Relaxed structures from a DFT study of 1,2,4-triazole adsorbed on Si(100)-(2×1), with one Cl on each dimer atom

They can include metastable forms and reference structures, such as a clean host or a free molecule. Learned potentials proposed many of the starting structures, and made any amorphous part.

A slab (C2Cl8H19N3Si56), relaxed in r2SCAN+rVV10 with the first 32 atoms held:
88
Lattice="10.8715 0 0 0 10.8715 0 0 0 32" pbc="T T F"
H 0.805 0.805 5.004
H 6.24 0.804 5
H 1.913 1.913 5.004
H 7.35 1.914 5
H 3.523 3.523 5.004
H 8.958 3.522 5
H 4.63 4.63 5.004
H 10.068 4.632 5
H 0.804 6.24 5
H 6.241 6.241 5.004
H 7.348 7.348 5.004
H 1.914 7.35 5
H 3.522 8.958 5
H 8.959 8.959 5.004
H 4.632 10.068 5
H 10.066 10.066 5.004
Si 0 0 5.927
Si 5.436 0 5.927
Si 2.718 2.718 5.927
Si 8.154 2.718 5.927
Si 0 5.436 5.927
Si 5.436 5.436 5.927
Si 2.718 8.154 5.927
Si 8.154 8.154 5.927
Si 4.077 1.359 7.286
Si 9.513 1.359 7.286
Si 1.359 4.077 7.286
Si 6.795 4.077 7.286
Si 4.077 6.795 7.286
Si 9.513 6.795 7.286
Si 1.359 9.513 7.286
Si 6.795 9.513 7.286
Si 8.132 0.022 8.642
Si 5.457 2.697 8.642
Si 10.85 2.74 8.642
Si 8.175 5.414 8.643
Si 2.697 5.457 8.643
Si 0.022 8.132 8.642
Si 5.414 8.176 8.642
Si 2.739 10.851 8.643
Si 1.359 1.36 9.922
Si 4.076 4.076 9.923
Si 6.793 6.794 9.921
Si 9.514 9.514 9.919
Si 6.794 1.36 10.076
Si 9.512 4.076 10.077
Si 1.359 6.795 10.076
Si 4.076 9.513 10.077
Si 0 0.001 11.242
Si 2.718 2.716 11.247
Si 5.435 5.435 11.246
Si 8.156 8.153 11.238
Si 5.433 0.003 11.473
Si 8.153 2.717 11.474
Si 0 5.435 11.472
Si 2.715 8.157 11.473
Si 9.579 1.293 12.724
Si 4.007 1.422 12.732
Si 1.422 4.01 12.724
Si 6.727 4.139 12.727
Si 4.138 6.731 12.723
Si 9.448 6.861 12.719
Si 6.865 9.452 12.715
Si 1.29 9.579 12.723
Si 2.211 0.498 13.946
Si 0.502 2.213 13.94
Si 4.929 3.221 13.943
Si 3.219 4.933 13.935
Si 7.654 5.937 13.932
Si 5.948 7.648 13.915
Si 10.369 8.652 13.938
Si 8.661 10.365 13.934
Cl 2.688 0.008 15.886
Cl 0.003 2.713 15.871
Cl 5.418 2.731 15.881
Cl 2.691 5.432 15.869
Cl 8.141 5.456 15.873
Cl 0.014 8.153 15.858
Cl 5.466 8.172 15.857
Cl 8.159 10.865 15.869
H 3.622 7.209 17.887
N 3.149 7.986 18.32
N 1.812 7.947 18.499
C 3.645 9.162 18.744
H 4.692 9.416 18.7
C 1.575 9.133 19.036
N 2.67 9.918 19.208
H 0.578 9.439 19.31

A slab (C2Cl8H19N3Si56), relaxed in r2SCAN+rVV10 with the first 32 atoms held:
88
Lattice="10.8715 0 0 0 10.8715 0 0 0 32" pbc="T T F"
H 0.805 0.805 5.004
H 6.24 0.804 5
H 1.913 1.913 5.004
H 7.35 1.914 5
H 3.523 3.523 5.004
H 8.958 3.522 5
H 4.63 4.63 5.004
H 10.068 4.632 5
H 0.804 6.24 5
H 6.241 6.241 5.004
H 7.348 7.348 5.004
H 1.914 7.35 5
H 3.522 8.958 5
H 8.959 8.959 5.004
H 4.632 10.068 5
H 10.066 10.066 5.004
Si 0 0 5.927
Si 5.436 0 5.927
Si 2.718 2.718 5.927
Si 8.154 2.718 5.927
Si 0 5.436 5.927
Si 5.436 5.436 5.927
Si 2.718 8.154 5.927
Si 8.154 8.154 5.927
Si 4.077 1.359 7.286
Si 9.513 1.359 7.286
Si 1.359 4.077 7.286
Si 6.795 4.077 7.286
Si 4.077 6.795 7.286
Si 9.513 6.795 7.286
Si 1.359 9.513 7.286
Si 6.795 9.513 7.286
Si 8.132 0.022 8.643
Si 5.457 2.696 8.643
Si 10.851 2.739 8.643
Si 8.177 5.414 8.642
Si 2.696 5.458 8.643
Si 0.022 8.133 8.643
Si 5.414 8.175 8.642
Si 2.74 10.85 8.643
Si 1.359 1.358 9.923
Si 4.076 4.077 9.922
Si 6.797 6.796 9.92
Si 9.513 9.514 9.922
Si 6.795 1.359 10.078
Si 9.514 4.076 10.076
Si 1.359 6.796 10.077
Si 4.077 9.513 10.076
Si 2.718 2.717 11.246
Si 5.44 5.435 11.24
Si 8.154 8.155 11.242
Si 0.002 10.87 11.247
Si 8.155 2.717 11.473
Si 10.869 5.439 11.473
Si 2.716 8.156 11.474
Si 5.436 10.87 11.474
Si 9.577 1.292 12.726
Si 4.01 1.421 12.727
Si 1.421 4.012 12.724
Si 6.733 4.144 12.722
Si 4.148 6.734 12.716
Si 9.444 6.862 12.723
Si 6.861 9.447 12.725
Si 1.291 9.576 12.731
Si 2.213 0.502 13.944
Si 0.503 2.215 13.937
Si 4.939 3.217 13.933
Si 3.233 4.928 13.914
Si 7.653 5.936 13.942
Si 5.943 7.647 13.937
Si 10.366 8.652 13.945
Si 8.657 10.366 13.942
Cl 2.703 0.014 15.882
Cl 5.424 2.737 15.874
Cl 10.847 2.713 15.871
Cl 2.753 5.448 15.858
Cl 8.172 5.447 15.865
Cl 5.441 8.149 15.87
Cl 10.85 8.158 15.882
Cl 8.158 10.865 15.873
H 0.838 4.561 17.858
N 0.438 5.364 18.316
N 9.982 5.423 18.543
C 1.036 6.495 18.731
H 2.097 6.672 18.65
C 9.854 6.617 19.097
N 0.137 7.317 19.236
H 8.893 6.992 19.412

A slab (C2Cl8H19N3Si56), relaxed in r2SCAN+rVV10 with the first 32 atoms held:
88
Lattice="10.8715 0 0 0 10.8715 0 0 0 32" pbc="T T F"
H 0.805 0.805 5.004
H 6.24 0.804 5
H 1.913 1.913 5.004
H 7.35 1.914 5
H 3.523 3.523 5.004
H 8.958 3.522 5
H 4.63 4.63 5.004
H 10.068 4.632 5
H 0.804 6.24 5
H 6.241 6.241 5.004
H 7.348 7.348 5.004
H 1.914 7.35 5
H 3.522 8.958 5
H 8.959 8.959 5.004
H 4.632 10.068 5
H 10.066 10.066 5.004
Si 0 0 5.927
Si 5.436 0 5.927
Si 2.718 2.718 5.927
Si 8.154 2.718 5.927
Si 0 5.436 5.927
Si 5.436 5.436 5.927
Si 2.718 8.154 5.927
Si 8.154 8.154 5.927
Si 4.077 1.359 7.286
Si 9.513 1.359 7.286
Si 1.359 4.077 7.286
Si 6.795 4.077 7.286
Si 4.077 6.795 7.286
Si 9.513 6.795 7.286
Si 1.359 9.513 7.286
Si 6.795 9.513 7.286
Si 8.133 0.021 8.642
Si 5.458 2.696 8.643
Si 10.85 2.739 8.642
Si 8.176 5.414 8.643
Si 2.696 5.458 8.642
Si 0.022 8.132 8.644
Si 5.415 8.175 8.642
Si 2.74 10.85 8.643
Si 1.358 1.358 9.922
Si 4.076 4.076 9.921
Si 6.795 6.795 9.922
Si 9.512 9.513 9.924
Si 6.796 1.357 10.077
Si 9.514 4.076 10.077
Si 1.361 6.795 10.077
Si 4.078 9.512 10.077
Si 0 -0.001 11.246
Si 2.718 2.717 11.243
Si 5.437 5.434 11.241
Si 8.153 8.154 11.245
Si 8.156 2.716 11.472
Si 0.003 5.435 11.473
Si 2.718 8.154 11.475
Si 5.436 10.87 11.474
Si 9.58 1.293 12.727
Si 4.01 1.423 12.721
Si 1.425 4.009 12.726
Si 6.731 4.14 12.719
Si 4.144 6.727 12.723
Si 9.452 6.862 12.721
Si 6.861 9.448 12.73
Si 1.295 9.579 12.728
Si 2.217 0.504 13.942
Si 0.504 2.214 13.944
Si 4.939 3.213 13.936
Si 3.229 4.925 13.931
Si 7.66 5.932 13.93
Si 5.948 7.639 13.932
Si 10.369 8.657 13.94
Si 8.659 10.369 13.943
Cl 2.721 0.008 15.874
Cl 0.003 2.716 15.874
Cl 5.435 2.706 15.864
Cl 2.729 5.433 15.869
Cl 8.138 5.428 15.864
Cl 5.459 8.114 15.887
Cl 10.862 8.155 15.874
Cl 8.159 10.865 15.876
H 5.9 5.887 17.899
N 5.828 5.013 18.395
N 6.936 4.279 18.634
C 4.736 4.372 18.846
H 3.737 4.768 18.761
C 6.432 3.214 19.234
N 5.082 3.221 19.389
H 7.063 2.409 19.575

A slab (C2Cl8H19N3Si56), relaxed in r2SCAN+rVV10 with the first 32 atoms held:
88
Lattice="10.8715 0 0 0 10.8715 0 0 0 32" pbc="T T F"
H 0.805 0.805 5.004
H 6.24 0.804 5
H 1.913 1.913 5.004
H 7.35 1.914 5
H 3.523 3.523 5.004
H 8.958 3.522 5
H 4.63 4.63 5.004
H 10.068 4.632 5
H 0.804 6.24 5
H 6.241 6.241 5.004
H 7.348 7.348 5.004
H 1.914 7.35 5
H 3.522 8.958 5
H 8.959 8.959 5.004
H 4.632 10.068 5
H 10.066 10.066 5.004
Si 0 0 5.927
Si 5.436 0 5.927
Si 2.718 2.718 5.927
Si 8.154 2.718 5.927
Si 0 5.436 5.927
Si 5.436 5.436 5.927
Si 2.718 8.154 5.927
Si 8.154 8.154 5.927
Si 4.077 1.359 7.286
Si 9.513 1.359 7.286
Si 1.359 4.077 7.286
Si 6.795 4.077 7.286
Si 4.077 6.795 7.286
Si 9.513 6.795 7.286
Si 1.359 9.513 7.286
Si 6.795 9.513 7.286
Si 8.132 0.022 8.643
Si 5.458 2.696 8.643
Si 10.85 2.74 8.642
Si 8.176 5.414 8.642
Si 2.696 5.458 8.643
Si 0.022 8.133 8.643
Si 5.415 8.175 8.643
Si 2.74 10.849 8.642
Si 1.359 1.357 9.92
Si 4.078 4.078 9.922
Si 6.797 6.795 9.923
Si 9.513 9.513 9.922
Si 6.796 1.36 10.077
Si 9.513 4.077 10.077
Si 1.359 6.795 10.077
Si 4.078 9.512 10.076
Si 0 0 11.243
Si 2.72 2.715 11.239
Si 5.439 5.436 11.245
Si 8.158 8.153 11.246
Si 5.438 0 11.472
Si 8.156 2.718 11.474
Si 10.87 5.438 11.473
Si 2.716 8.157 11.473
Si 9.58 1.293 12.725
Si 4.012 1.422 12.721
Si 1.422 4.007 12.715
Si 6.734 4.144 12.726
Si 4.143 6.734 12.723
Si 9.451 6.864 12.732
Si 6.865 9.45 12.724
Si 1.294 9.582 12.724
Si 2.219 0.502 13.941
Si 0.508 2.212 13.936
Si 4.938 3.216 13.932
Si 3.227 4.923 13.913
Si 7.653 5.941 13.943
Si 5.942 7.653 13.934
Si 10.376 8.659 13.949
Si 8.661 10.368 13.942
Cl 0.008 2.716 15.87
Cl 5.417 2.731 15.874
Cl 2.709 5.411 15.855
Cl 8.14 5.453 15.882
Cl -0.001 8.176 15.885
Cl 5.45 8.19 15.868
Cl 2.712 10.857 15.863
Cl 8.161 10.87 15.873
H 3.716 7.316 17.846
N 2.909 7.711 18.302
N 2.83 9.042 18.501
H 1.635 6.037 18.684
C 1.793 7.103 18.739
C 1.638 9.162 19.063
N 0.959 7.998 19.232
H 1.248 10.123 19.359
